Relaxed structures from a DFT study of a Si dangling bond (backed by two O and one Ge) near the interface of SiO2 on Ge(001)

They can include metastable forms and reference structures, such as a clean host or a free molecule. Learned potentials proposed many of the starting structures, and made any amorphous part.

A reaction's end (Ge96H4O71Si30), relaxed in r2SCAN:
201
Lattice="11.3532 0 0 0 11.3532 0 -0.0758 -0.4005 28.642" pbc="T T T"
Ge 9.629 10.394 0.209
O 0.021 5.714 0.382
O 5.636 11.277 0.394
Ge 7.038 6.964 0.768
Ge 10.288 4.401 0.878
Ge 4.513 10.084 1.049
Ge 6.699 1.158 1.098
Ge 2.025 1.879 1.095
Ge 3.686 3.703 1.069
Ge 1.203 6.755 1.179
H 10.574 9.23 1.156
Ge 8.432 5.481 2.147
Ge 0.067 2.762 2.292
Ge 5.689 8.373 2.289
Ge 8.467 11.305 2.264
Ge 2.869 -0.026 2.374
Ge 5.471 2.754 2.41
Ge 11.311 8.422 2.401
Ge 2.768 5.461 2.464
Ge 9.902 1.364 3.666
Ge 7.038 4.145 3.683
Ge 4.229 6.984 3.712
Ge 9.779 6.966 3.668
Ge 7.106 9.82 3.71
Ge 1.383 9.911 3.723
Ge 4.223 1.292 3.91
Ge 1.332 4.131 3.892
Ge 11.287 -0.059 5.136
Ge 8.472 2.749 5.114
Ge 5.651 5.576 5.135
Ge 2.781 8.415 5.114
Ge 11.238 5.609 5.165
Ge 8.461 8.398 5.154
Ge 5.677 11.198 5.193
Ge 2.774 2.714 5.266
Ge 1.335 1.306 6.621
Ge 7.084 1.309 6.566
Ge 4.233 4.164 6.588
Ge 9.841 4.178 6.578
Ge 1.352 7.011 6.561
Ge 7.038 6.992 6.573
Ge 4.194 9.81 6.573
Ge 9.899 9.824 6.552
Ge 5.645 2.723 7.988
Ge 11.277 2.76 7.982
Ge 2.784 5.579 7.975
Ge 8.443 5.585 8.006
Ge 5.609 8.39 7.977
Ge 11.304 8.424 8.002
Ge 2.769 11.229 7.993
Ge 8.481 11.236 7.979
Ge 4.203 1.296 9.396
Ge 9.884 1.325 9.383
Ge 7.048 4.148 9.419
Ge 1.366 4.153 9.404
Ge 4.202 6.986 9.402
Ge 9.872 6.996 9.424
Ge 1.359 9.839 9.434
Ge 7.028 9.816 9.38
Ge 5.613 -0.135 10.809
Ge 11.287 -0.06 10.82
Ge 2.78 2.707 10.819
Ge 8.469 2.708 10.808
Ge 5.612 5.557 10.817
Ge 11.306 5.569 10.828
Ge 2.8 8.415 10.808
Ge 8.433 8.426 10.826
Ge 7.053 1.269 12.204
Ge 4.215 4.113 12.223
Ge 9.901 4.099 12.226
Ge 1.389 7.014 12.209
Ge 7.008 6.992 12.242
Ge 9.829 9.906 12.21
Ge 1.359 1.31 12.283
Ge 4.195 9.819 12.263
Ge 11.307 8.522 13.523
Ge 5.655 2.661 13.609
Ge 8.451 5.526 13.571
Ge 2.804 5.552 13.598
Ge 2.756 -0.143 13.701
Ge 8.41 -0.097 13.724
Ge 11.292 2.708 13.73
Ge 5.575 8.388 13.704
Ge 9.931 7.006 14.811
Ge 7.076 4.079 15.001
Ge 4.202 1.292 15.058
Ge 1.348 4.232 15.072
Ge 4.134 6.971 15.116
Ge 1.343 9.788 15.145
Ge 6.981 9.789 15.145
Ge 9.841 1.303 15.187
Ge 0.382 6.196 16.206
Ge 3.053 3.026 16.311
Ge 5.481 5.316 16.329
Ge 8.711 8.473 16.274
Ge 2.232 7.87 16.372
Ge 5.547 -0.119 16.532
Ge 8.777 3.092 16.458
Ge 11.008 10.95 16.538
H 9.85 4.164 16.63
O 9.959 9.568 16.841
O 4.213 4.226 16.932
O 6.7 0.929 17.373
O 6.51 5.699 17.734
O 2.419 2.314 17.819
O 10.853 6.06 17.754
O 8.309 7.669 17.785
H 2.528 8.181 17.835
O 4.598 10.438 17.827
O 8.336 2.743 18.149
O 5.742 8.112 18.097
O 11.237 0.032 18.251
Si 6.962 7.089 18.438
Si 7.037 1.904 18.622
O 1.282 4.517 18.693
Si 5.167 9.376 18.921
O 5.799 2.874 18.957
Si 2.168 3.242 19.116
Si 0.142 5.564 19.15
O 8.926 10.537 19.395
Si 10.531 10.713 19.555
O 3.519 3.832 19.742
O 11.088 9.223 19.834
O 6.366 10.001 19.784
O 0.808 6.833 19.901
O 4.028 8.828 19.909
O 7.291 1.092 19.988
O 7.261 6.993 20.045
Si 5.057 3.681 20.122
O 10.393 4.833 20.058
O 1.47 2.412 20.314
O 5.598 5.17 20.312
Si 7.611 10.889 20.257
O 10.839 0.295 20.838
Si 0.494 8.169 20.759
Si 6.857 5.799 21.076
O 9.554 2.567 21.205
O 8.052 4.723 21.19
Si 9.562 4.183 21.275
Si 3.398 8.369 21.318
O 1.859 8.858 21.297
O 3.365 6.745 21.464
O 5.191 3.005 21.59
O 1.635 4.537 21.837
O 7.826 10.645 21.832
Si 10.436 1.408 21.931
Si 1.581 2.889 21.867
O 11.034 7.696 22.084
Si 2.638 5.679 22.46
O 4.219 9.087 22.514
O 0.36 2.141 22.599
O 2.901 2.4 22.642
O 6.398 6.218 22.576
O 10.284 4.586 22.672
Si 4.248 3.261 22.885
O 9.646 0.665 23.136
Si 8.154 0.061 23.218
O 3.826 4.811 23.151
O 7.159 1.313 23.451
O 1.742 6.59 23.458
Si 0.329 7.404 23.548
O 4.861 0.128 23.589
Si 4.342 9.977 23.863
Si 9.889 5.124 24.138
O 8.3 5.307 24.089
Si 7.028 6.275 24.075
O 5.038 2.709 24.161
Si 5.769 1.276 24.271
O 7.492 7.801 24.263
O 0.565 8.834 24.25
O 10.649 6.519 24.407
O 7.918 10.365 24.427
O 2.879 10.124 24.505
O 5.445 9.319 24.853
Si 7.047 9.143 25.04
Si 1.607 9.511 25.265
O 10.213 4.109 25.361
O 6.139 5.768 25.357
O 6.053 1.052 25.857
O 8.284 2.458 26.09
O 0.854 10.674 26.117
O 2.158 8.363 26.264
Si 9.21 3.705 26.568
O 7.419 8.939 26.605
Si 6.859 2.103 26.794
Si 6.562 5.043 26.767
O 6.02 3.511 26.87
O 8.195 4.956 26.894
Si 8.782 8.194 27.223
Si 0.82 -0.382 27.709
O 9.968 3.283 27.924
Si 2.377 8.447 27.855
O 1.74 0.901 28.05
O 6.017 5.874 28.055
O 3.877 8.932 28.191
O 7.202 1.524 28.252
H 3.968 3.683 28.284
O 10.714 -0.095 28.358
O 1.358 9.598 28.443
O 2.063 7.007 28.48
O 8.249 7.476 28.621

A reaction's end (Ge96H4O71Si30), relaxed in r2SCAN:
201
Lattice="11.3532 0 0 0 11.3532 0 -0.0758 -0.4005 28.642" pbc="T T T"
O 11.341 5.694 0.37
O 5.647 11.214 0.372
Ge 9.824 10.114 0.643
Ge 6.939 6.862 0.802
Ge 10.273 4.376 0.884
Ge 3.646 3.691 1.05
Ge 4.51 10.043 1.046
Ge 6.698 1.115 1.052
Ge 2.003 1.844 1.102
Ge 1.138 6.79 1.153
Ge 8.433 5.463 2.161
Ge 11.171 8.577 2.157
Ge 0.055 2.737 2.297
Ge 5.655 8.334 2.315
Ge 8.44 11.274 2.281
Ge 5.462 2.728 2.367
Ge 2.709 5.463 2.436
Ge 2.859 11.291 2.372
Ge 9.819 7.021 3.587
Ge 1.332 9.838 3.649
Ge 9.9 1.328 3.665
Ge 7.026 4.111 3.665
Ge 4.192 6.939 3.714
Ge 7.095 9.774 3.722
Ge 4.225 1.269 3.883
Ge 1.321 4.112 3.886
Ge 8.458 2.717 5.098
Ge 5.639 5.541 5.12
Ge 11.223 5.618 5.116
Ge 2.747 8.394 5.082
Ge 8.479 8.361 5.138
Ge 11.299 11.247 5.106
Ge 2.775 2.691 5.245
Ge 5.671 11.179 5.182
Ge 9.836 4.171 6.534
Ge 1.339 6.99 6.543
Ge 7.035 6.964 6.549
Ge 4.174 9.783 6.54
Ge 9.896 9.805 6.537
Ge 1.333 1.278 6.593
Ge 7.076 1.286 6.561
Ge 4.225 4.138 6.578
Ge 11.272 2.747 7.945
Ge 5.6 8.371 7.947
Ge 5.638 2.703 7.98
Ge 2.775 5.561 7.956
Ge 8.437 5.557 7.985
Ge 11.298 8.404 7.988
Ge 2.767 11.208 7.974
Ge 8.479 11.215 7.966
Ge 4.198 1.274 9.383
Ge 9.881 1.315 9.359
Ge 1.36 4.132 9.383
Ge 7.043 4.131 9.408
Ge 4.197 6.968 9.382
Ge 9.866 6.972 9.405
Ge 1.355 9.819 9.418
Ge 7.019 9.796 9.359
Ge 11.284 -0.072 10.798
Ge 2.776 2.691 10.802
Ge 8.467 2.693 10.794
Ge 5.607 5.546 10.805
Ge 11.303 5.547 10.81
Ge 2.798 8.398 10.793
Ge 8.425 8.403 10.805
Ge 5.612 11.201 10.796
Ge 7.048 1.259 12.194
Ge 4.211 4.1 12.211
Ge 9.898 4.084 12.215
Ge 1.385 6.994 12.193
Ge 7.004 6.981 12.236
Ge 4.194 9.801 12.249
Ge 9.823 9.888 12.185
Ge 1.355 1.296 12.264
Ge 11.299 8.501 13.503
Ge 5.652 2.653 13.606
Ge 2.803 5.539 13.591
Ge 8.451 5.513 13.562
Ge 2.751 -0.159 13.678
Ge 8.409 -0.111 13.706
Ge 11.294 2.694 13.717
Ge 5.576 8.383 13.704
Ge 9.922 6.996 14.808
Ge 4.186 1.279 15.042
Ge 7.082 4.07 15.001
Ge 1.341 4.225 15.068
Ge 4.139 6.957 15.111
Ge 1.344 9.765 15.115
Ge 6.978 9.797 15.149
Ge 9.848 1.278 15.168
Ge 0.375 6.189 16.206
Ge 3.048 3.017 16.302
Ge 5.492 5.311 16.337
Ge 8.7 8.467 16.271
Ge 8.794 3.071 16.438
Ge 2.233 7.858 16.36
Ge 5.534 -0.105 16.535
Ge 11.017 10.919 16.514
H 9.873 4.141 16.597
O 9.969 9.538 16.84
O 4.225 4.206 16.903
O 6.636 0.999 17.373
O 2.441 2.337 17.833
O 6.474 5.69 17.781
O 10.852 6.06 17.759
O 8.271 7.667 17.778
H 2.522 8.19 17.821
O 4.591 10.443 17.831
O 8.374 2.723 18.134
O 5.697 8.096 18.125
O 11.293 -0.001 18.22
Si 6.936 7.091 18.458
Si 7.042 1.948 18.623
O 1.264 4.516 18.726
Si 5.166 9.391 18.931
O 5.873 2.987 18.987
Si 2.21 3.276 19.125
Si 0.142 5.588 19.164
O 8.947 10.599 19.335
Si 10.551 10.741 19.532
O 3.559 3.928 19.693
O 6.408 10.005 19.736
O 0.817 6.871 19.89
O 11.062 9.251 19.888
O 7.276 1.111 19.979
O 4.052 8.896 19.974
Si 5.076 3.745 20.147
O 10.388 4.899 20.101
O 7.262 7.026 20.063
Si 7.634 10.911 20.214
O 1.577 2.416 20.339
O 5.599 5.222 20.455
O 10.849 0.368 20.784
Si 0.497 8.187 20.775
O 9.547 2.625 21.214
Si 6.878 5.88 21.154
Si 9.571 4.24 21.319
O 8.065 4.795 21.274
O 1.859 8.885 21.314
Si 3.398 8.402 21.359
O 3.371 6.776 21.476
O 5.144 2.983 21.576
O 1.67 4.554 21.837
O 7.871 10.642 21.783
Si 10.441 1.452 21.902
Si 1.612 2.907 21.887
O 11.058 7.68 22.103
Si 2.669 5.695 22.469
O 0.363 2.175 22.58
O 4.187 9.079 22.601
O 2.893 2.428 22.731
O 10.305 4.613 22.719
O 6.474 6.379 22.653
Si 4.259 3.273 22.904
O 9.665 0.682 23.098
O 3.87 4.835 23.149
Si 8.18 0.066 23.168
O 7.167 1.304 23.391
O 1.768 6.582 23.483
O 4.855 0.141 23.567
Si 0.363 7.405 23.566
Si 4.346 10.004 23.922
O 8.323 5.348 24.142
Si 5.793 1.274 24.234
O 5.088 2.722 24.155
Si 9.91 5.15 24.186
Si 7.052 6.316 24.177
O 0.617 8.842 24.246
O 7.962 10.368 24.374
O 10.681 6.544 24.452
O 7.53 7.803 24.556
O 2.902 10.177 24.61
O 5.484 9.384 24.906
Si 7.085 9.24 25.129
Si 1.625 9.496 25.31
O 10.223 4.133 25.408
O 6.123 5.721 25.388
O 6.094 1.005 25.808
O 8.299 2.441 26.063
O 0.797 10.574 26.203
O 2.197 8.313 26.258
Si 9.204 3.686 26.587
H 9.651 7.934 26.631
O 7.494 9.281 26.706
Si 6.881 2.052 26.764
Si 6.534 4.978 26.792
O 6.013 3.438 26.855
O 8.166 4.913 26.934
Si 8.649 8.507 27.557
Si 2.442 8.353 27.848
Si 0.808 10.857 27.802
O 9.948 3.234 27.941
O 1.675 0.84 28.074
O 5.935 5.757 28.09
O 7.222 1.462 28.213
O 3.947 8.815 28.195
H 3.923 3.644 28.257
O 2.086 6.912 28.446
O 1.457 9.505 28.481
O 10.741 -0.32 28.554
O 8.066 7.404 28.564

A reaction's end (Ge96H4O71Si30), relaxed in r2SCAN:
201
Lattice="11.3532 0 0 0 11.3532 0 -0.0758 -0.4005 28.642" pbc="T T T"
Ge 9.447 10.488 0.015
O 0.15 5.649 0.396
O 6.107 10.79 0.398
Ge 10.345 4.419 0.91
Ge 6.919 7.008 0.855
Ge 6.885 1.121 1.145
Ge 2.002 1.861 1.101
Ge 3.673 3.68 1.058
Ge 4.515 9.947 1.136
Ge 1.127 6.877 1.251
Ge 8.558 5.606 2.148
Ge 0.095 2.754 2.344
Ge 11.091 8.597 2.279
Ge 8.698 11.199 2.261
Ge 5.478 2.686 2.379
Ge 2.756 5.481 2.424
Ge 2.898 11.318 2.397
Ge 5.604 8.241 2.477
Ge 7.139 4.111 3.589
Ge 10.046 1.273 3.721
Ge 9.994 6.95 3.734
Ge 1.442 9.7 3.682
Ge 7.205 9.723 3.693
Ge 4.298 1.226 3.93
Ge 1.418 4.095 3.907
Ge 4.203 6.832 3.857
Ge 8.541 2.682 5.08
Ge 0.096 11.172 5.137
Ge 5.744 5.455 5.151
Ge 11.309 5.506 5.223
Ge 8.563 8.302 5.166
Ge 2.838 8.353 5.192
Ge 5.778 11.123 5.186
Ge 2.853 2.656 5.274
Ge 1.425 1.232 6.631
Ge 7.145 1.264 6.562
Ge 4.303 4.089 6.616
Ge 9.914 4.075 6.596
Ge 1.398 6.944 6.609
Ge 7.116 6.915 6.578
Ge 4.295 9.734 6.592
Ge 9.972 9.769 6.553
Ge -0.006 2.667 8
Ge 5.705 2.655 8.014
Ge 2.849 5.519 7.995
Ge 8.515 5.501 8.011
Ge 5.694 8.316 7.995
Ge -0.005 8.361 8.029
Ge 2.862 11.163 8.003
Ge 8.551 11.186 7.972
Ge 4.269 1.228 9.422
Ge 9.943 1.256 9.396
Ge 1.431 4.083 9.414
Ge 7.108 4.089 9.435
Ge 4.266 6.927 9.414
Ge 9.927 6.921 9.441
Ge 1.427 9.775 9.435
Ge 7.103 9.757 9.387
Ge -0.007 -0.129 10.819
Ge 2.84 2.643 10.836
Ge 8.527 2.645 10.817
Ge 0.014 5.499 10.838
Ge 5.67 5.507 10.831
Ge 2.86 8.351 10.817
Ge 8.489 8.356 10.838
Ge 5.68 11.154 10.826
Ge 7.101 1.224 12.224
Ge 9.952 4.036 12.235
Ge 4.27 4.067 12.231
Ge 1.443 6.953 12.217
Ge 9.886 9.841 12.206
Ge 1.399 1.248 12.284
Ge 7.051 6.947 12.268
Ge 4.251 9.757 12.272
Ge 0.003 8.463 13.522
Ge 5.708 2.637 13.629
Ge 2.853 5.495 13.611
Ge 8.498 5.465 13.573
Ge 8.46 -0.164 13.715
Ge -0.018 2.64 13.739
Ge 5.623 8.351 13.745
Ge 2.79 11.143 13.689
Ge 9.965 6.955 14.798
Ge 4.213 1.258 15.015
Ge 7.138 4.048 15.042
Ge 1.38 4.175 15.075
Ge 4.171 6.92 15.134
Ge 1.389 9.72 15.149
Ge 9.878 1.223 15.184
Ge 7.038 9.768 15.185
Ge 0.392 6.126 16.2
Ge 3.082 2.972 16.313
Ge 8.745 8.396 16.29
Ge 5.53 5.29 16.366
Ge 2.248 7.795 16.38
Ge 5.569 -0.085 16.499
Ge 8.83 3.009 16.473
Ge 11.033 10.862 16.527
H 9.935 4.049 16.637
O 4.282 4.146 16.88
O 10.018 9.459 16.869
O 6.538 1.082 17.409
O 10.812 5.963 17.718
O 4.576 10.433 17.73
O 8.348 7.544 17.783
H 2.525 8.111 17.843
O 2.482 2.332 17.865
O 6.418 5.693 17.865
O 5.84 8.178 18.052
O 11.223 -0.035 18.24
O 8.384 2.685 18.17
Si 6.973 7.09 18.476
Si 7.001 2.001 18.659
O 1.182 4.445 18.774
Si 5.131 9.391 18.841
O 5.918 3.122 19.042
Si 2.239 3.29 19.142
Si 0.057 5.532 19.152
O 8.792 10.639 19.284
Si 10.403 10.728 19.513
O 3.559 4.078 19.607
O 3.926 8.763 19.699
O 0.683 6.854 19.849
O 6.231 10.058 19.805
O 10.812 9.212 19.9
O 7.163 1.144 20.015
O 10.297 4.874 20.104
O 7.244 7.065 20.095
Si 5.039 3.845 20.163
Si 7.506 10.939 20.218
O 1.729 2.401 20.393
O 5.548 5.297 20.596
O 10.725 0.373 20.748
Si 0.349 8.175 20.719
Si 3.265 8.454 21.132
O 1.727 8.929 21.104
Si 6.857 5.958 21.231
O 9.449 2.634 21.258
O 8.014 4.842 21.348
Si 9.505 4.248 21.357
O 3.273 6.854 21.436
O 4.981 3.001 21.547
O 1.638 4.586 21.827
O 7.812 10.654 21.775
Si 10.374 1.453 21.888
Si 1.597 2.934 21.92
O 11.008 7.678 22.103
O 4.056 9.367 22.195
Si 2.619 5.757 22.444
O 0.315 2.181 22.52
O 10.272 4.618 22.743
O 6.512 6.509 22.732
O 2.812 2.523 22.892
Si 4.2 3.354 22.924
O 9.634 0.667 23.1
O 3.846 4.93 23.121
Si 8.138 0.075 23.158
O 7.149 1.334 23.38
O 4.79 0.26 23.526
O 1.731 6.629 23.479
Si 0.316 7.43 23.567
Si 4.26 10.091 23.615
O 5.113 2.831 24.131
Si 5.763 1.357 24.2
Si 9.895 5.162 24.214
O 8.309 5.37 24.194
O 0.548 8.871 24.245
Si 7.06 6.363 24.267
O 5.407 9.242 24.363
O 2.861 10.146 24.39
O 7.893 10.373 24.361
O 10.659 6.559 24.469
O 7.547 7.821 24.767
Si 6.889 9.27 24.983
Si 1.618 9.573 25.219
O 10.218 4.144 25.433
O 6.118 5.733 25.45
O 6.049 1.085 25.779
O 0.892 10.773 26.029
O 8.294 2.469 26.115
O 2.173 8.462 26.26
O 6.667 9.588 26.549
Si 9.215 3.711 26.631
Si 6.858 2.082 26.767
O 6.027 3.475 26.933
Si 6.558 5.016 26.858
O 8.19 4.949 26.987
Si 0.704 -0.304 27.616
Si 2.31 8.541 27.865
O 10.508 -0.049 28.015
O 9.963 3.259 27.979
O 1.584 0.979 28.054
Si 7.168 9.55 28.055
O 7.143 1.36 28.177
O 5.982 5.787 28.165
O 3.837 8.992 28.218
H 3.98 3.594 28.264
O 1.282 9.712 28.39
O 1.995 7.122 28.521
H 10.103 8.765 28.475
O 7.416 8.058 28.608

A reaction's end (Ge96H4O71Si30), relaxed in HSE06:
201
Lattice="11.3532 0 0 0 11.3532 0 -0.0758 -0.4005 28.642" pbc="T T T"
O 11.321 5.705 0.392
O 5.634 11.212 0.389
Ge 9.839 10.112 0.64
Ge 6.929 6.867 0.807
Ge 10.269 4.38 0.894
Ge 6.69 1.111 1.05
Ge 1.999 1.844 1.107
Ge 3.645 3.686 1.055
Ge 1.135 6.793 1.145
Ge 4.507 10.038 1.059
Ge 8.428 5.468 2.164
Ge 11.174 8.578 2.161
Ge 0.052 2.739 2.302
Ge 5.649 8.328 2.329
Ge 8.439 11.27 2.271
Ge 5.458 2.721 2.374
Ge 2.706 5.465 2.432
Ge 2.853 11.288 2.375
Ge 9.816 7.023 3.587
Ge 9.892 1.327 3.661
Ge 7.021 4.112 3.664
Ge 4.183 6.936 3.721
Ge 1.328 9.839 3.655
Ge 7.095 9.773 3.722
Ge 4.218 1.266 3.887
Ge 1.319 4.114 3.886
Ge 8.452 2.716 5.096
Ge 5.632 5.537 5.121
Ge 11.217 5.619 5.115
Ge 2.739 8.392 5.086
Ge 8.475 8.361 5.14
Ge 11.29 11.248 5.105
Ge 2.77 2.691 5.245
Ge 5.668 11.175 5.182
Ge 9.831 4.169 6.531
Ge 1.331 6.988 6.544
Ge 7.029 6.962 6.548
Ge 4.169 9.78 6.539
Ge 9.891 9.804 6.538
Ge 1.325 1.277 6.592
Ge 7.07 1.285 6.559
Ge 4.219 4.135 6.579
Ge 11.264 2.744 7.943
Ge 5.593 8.367 7.946
Ge 5.632 2.699 7.98
Ge 2.767 5.558 7.955
Ge 8.429 5.553 7.982
Ge 11.29 8.401 7.988
Ge 2.759 11.205 7.971
Ge 8.471 11.213 7.965
Ge 4.19 1.27 9.38
Ge 9.873 1.312 9.358
Ge 1.353 4.128 9.38
Ge 7.035 4.127 9.407
Ge 4.189 6.963 9.38
Ge 9.858 6.968 9.402
Ge 1.347 9.816 9.416
Ge 7.01 9.793 9.357
Ge 11.275 -0.077 10.796
Ge 2.767 2.685 10.797
Ge 8.458 2.689 10.793
Ge 5.599 5.541 10.804
Ge 11.294 5.542 10.806
Ge 2.789 8.392 10.789
Ge 8.416 8.399 10.799
Ge 5.601 11.196 10.795
Ge 7.038 1.254 12.193
Ge 4.202 4.091 12.207
Ge 9.89 4.08 12.211
Ge 1.376 6.986 12.189
Ge 6.995 6.979 12.231
Ge 4.181 9.797 12.246
Ge 9.812 9.881 12.181
Ge 1.347 1.292 12.261
Ge 11.288 8.491 13.496
Ge 5.637 2.646 13.605
Ge 2.792 5.529 13.584
Ge 8.442 5.509 13.553
Ge 2.738 -0.166 13.677
Ge 8.398 -0.119 13.701
Ge 11.285 2.689 13.711
Ge 5.564 8.379 13.697
Ge 9.914 6.987 14.805
Ge 4.173 1.268 15.043
Ge 7.072 4.069 14.99
Ge 1.331 4.215 15.063
Ge 4.129 6.947 15.097
Ge 1.327 9.755 15.107
Ge 6.963 9.791 15.142
Ge 9.842 1.269 15.158
Ge 0.368 6.177 16.204
Ge 3.034 3.006 16.304
Ge 5.478 5.305 16.329
Ge 2.225 7.849 16.344
Ge 8.684 8.459 16.26
Ge 8.786 3.067 16.417
Ge 5.529 -0.107 16.539
Ge 11.001 10.906 16.507
H 9.87 4.137 16.561
O 9.927 9.553 16.825
O 4.221 4.19 16.868
O 6.622 1.005 17.368
O 8.251 7.637 17.749
O 2.434 2.346 17.842
O 6.436 5.691 17.779
O 10.866 6.046 17.763
H 2.52 8.18 17.805
O 4.601 10.441 17.838
O 8.362 2.726 18.108
O 5.698 8.101 18.136
O 11.291 -0.02 18.207
Si 6.924 7.08 18.454
Si 7.043 1.946 18.615
O 1.256 4.506 18.757
Si 5.173 9.395 18.941
O 5.879 2.977 19.005
Si 2.227 3.283 19.137
Si 0.146 5.592 19.174
O 8.963 10.584 19.351
Si 10.564 10.743 19.533
O 3.579 3.964 19.656
O 6.417 10.01 19.737
O 0.818 6.881 19.888
O 11.084 9.264 19.908
O 7.301 1.105 19.96
O 4.065 8.901 19.988
O 10.395 4.92 20.122
O 7.264 7.012 20.054
Si 5.076 3.743 20.151
Si 7.646 10.909 20.213
O 1.648 2.413 20.368
O 5.621 5.203 20.483
O 10.863 0.394 20.762
Si 0.513 8.192 20.784
O 9.563 2.641 21.221
Si 6.896 5.881 21.162
Si 9.586 4.253 21.337
O 8.084 4.808 21.295
O 1.875 8.886 21.318
Si 3.413 8.409 21.372
O 3.387 6.786 21.501
O 5.092 2.969 21.571
O 7.872 10.648 21.782
Si 10.454 1.461 21.893
Si 1.635 2.91 21.912
O 1.7 4.555 21.851
O 11.082 7.685 22.114
Si 2.686 5.699 22.488
O 0.372 2.181 22.575
O 4.198 9.095 22.609
O 10.316 4.617 22.739
O 6.498 6.393 22.656
O 2.884 2.44 22.802
Si 4.258 3.278 22.924
O 9.679 0.68 23.078
Si 8.195 0.067 23.162
O 3.886 4.842 23.168
O 7.185 1.303 23.395
O 1.78 6.579 23.498
O 4.865 0.158 23.569
Si 0.382 7.409 23.576
Si 4.361 10.022 23.924
Si 5.811 1.283 24.233
O 5.121 2.735 24.15
Si 9.923 5.162 24.201
O 8.34 5.369 24.155
Si 7.066 6.329 24.182
O 0.64 8.846 24.252
O 7.984 10.371 24.366
O 10.699 6.552 24.462
O 7.533 7.816 24.561
O 2.919 10.193 24.612
O 5.504 9.408 24.904
Si 7.102 9.255 25.128
Si 1.645 9.51 25.311
O 10.226 4.147 25.425
O 6.137 5.734 25.39
O 6.104 1.019 25.807
O 8.303 2.452 26.079
O 0.813 10.584 26.199
O 2.223 8.332 26.257
Si 9.204 3.696 26.599
H 9.628 7.891 26.648
O 7.517 9.303 26.699
Si 6.88 2.066 26.767
O 6.014 3.45 26.85
Si 6.538 4.986 26.792
O 8.166 4.92 26.943
Si 8.647 8.511 27.563
Si 2.444 8.355 27.848
Si 0.817 10.863 27.797
O 9.94 3.246 27.953
O 1.673 0.849 28.079
O 5.941 5.756 28.093
O 7.198 1.475 28.218
O 3.945 8.789 28.225
H 3.925 3.637 28.26
O 2.055 6.916 28.425
O 10.749 -0.329 28.543
O 1.47 9.517 28.475
O 8.025 7.456 28.593
